Relaxed crystal structures

SnP3 (R-3m), relaxed in PBE:
{"group": "R-3m", "cell": {"a": 7.458, "c": 10.79}, "sites": [["Sn", "6c", 0, 0, 0.2452], ["P", "18h", 0.1526, 0.8474, 0.5488]]}

Li2CoSn (F-43m), relaxed in PBE:
{"group": "F-43m", "cell": {"a": 6.16}, "sites": [["Sn", "4a", 0, 0, 0], ["Co", "4c", 0.25, 0.25, 0.25], ["Li", "4b", 0.5, 0.5, 0.5], ["Li", "4d", 0.75, 0.75, 0.75]]}

Ti6AlSn (P-6m2), relaxed in PBE:
{"group": "P-6m2", "cell": {"a": 5.84, "c": 4.716}, "sites": [["Al", "1c", "1/3", "2/3", 0], ["Sn", "1f", "2/3", "1/3", 0.5], ["Ti", "3j", 0.8344, 0.1656, 0], ["Ti", "3k", 0.1686, 0.8314, 0.5]]}

Sc6AlSn (P-6m2), relaxed in PBE:
{"group": "P-6m2", "cell": {"a": 6.356, "c": 5.121}, "sites": [["Al", "1c", "1/3", "2/3", 0], ["Sn", "1f", "2/3", "1/3", 0.5], ["Sc", "3j", 0.8313, 0.1687, 0], ["Sc", "3k", 0.1706, 0.8294, 0.5]]}

Sc7Sn (P-6m2), relaxed in PBE:
{"group": "P-6m2", "cell": {"a": 6.527, "c": 5.187}, "sites": [["Sc", "1c", "1/3", "2/3", 0], ["Sn", "1f", "2/3", "1/3", 0.5], ["Sc", "3j", 0.8326, 0.1674, 0], ["Sc", "3k", 0.1687, 0.8313, 0.5]]}

V8AlSn (R-3m), relaxed in PBE:
{"group": "R-3m", "cell": {"a": 4.355, "c": 26.31}, "sites": [["Sn", "3a", 0, 0, 0], ["Al", "3b", 0, 0, 0.5], ["V", "6c", 0, 0, 0.1053], ["V", "6c", 0, 0, 0.2038], ["V", "6c", 0, 0, 0.2916], ["V", "6c", 0, 0, 0.3985]]}

V6BeSn (Pm-3), relaxed in PBE:
{"group": "Pm-3", "cell": {"a": 4.807}, "sites": [["Sn", "1a", 0, 0, 0], ["Be", "1b", 0.5, 0.5, 0.5], ["V", "6f", 0.2749, 0, 0.5]]}

V3Be (Pm-3n), relaxed in PBE:
{"group": "Pm-3n", "cell": {"a": 4.611}, "sites": [["Be", "2a", 0, 0, 0], ["V", "6c", 0.25, 0, 0.5]]}

Sc4AlSn (P-6m2), relaxed in PBE:
{"group": "P-6m2", "cell": {"a": 4.974, "c": 6.187}, "sites": [["Al", "1c", "1/3", "2/3", 0], ["Sn", "1f", "2/3", "1/3", 0.5], ["Sc", "1e", "2/3", "1/3", 0], ["Sc", "1d", "1/3", "2/3", 0.5], ["Sc", "2g", 0, 0, 0.2456]]}

Sc10Al3Sn3 (P-62m), relaxed in PBE:
{"group": "P-62m", "cell": {"a": 8.359, "c": 6.039}, "sites": [["Sc", "4h", "1/3", "2/3", 0.2413], ["Sc", "3f", 0.2371, 0, 0], ["Sc", "3g", 0.765, 0, 0.5], ["Al", "3f", 0.6016, 0, 0], ["Sn", "3g", 0.4006, 0, 0.5]]}

Ti8Sn (Cmcm), relaxed in PBE:
{"group": "Cmcm", "cell": {"a": 9.004, "b": 14.921, "c": 4.757}, "sites": [["Sn", "4c", 0, 0.1033, 0.25], ["Ti", "4c", 0, 0.4396, 0.25], ["Ti", "4c", 0, 0.7759, 0.25], ["Ti", "8g", 0.3387, 0.1102, 0.25], ["Ti", "8g", 0.3233, 0.4344, 0.25], ["Ti", "8g", 0.3356, 0.7715, 0.25]]}
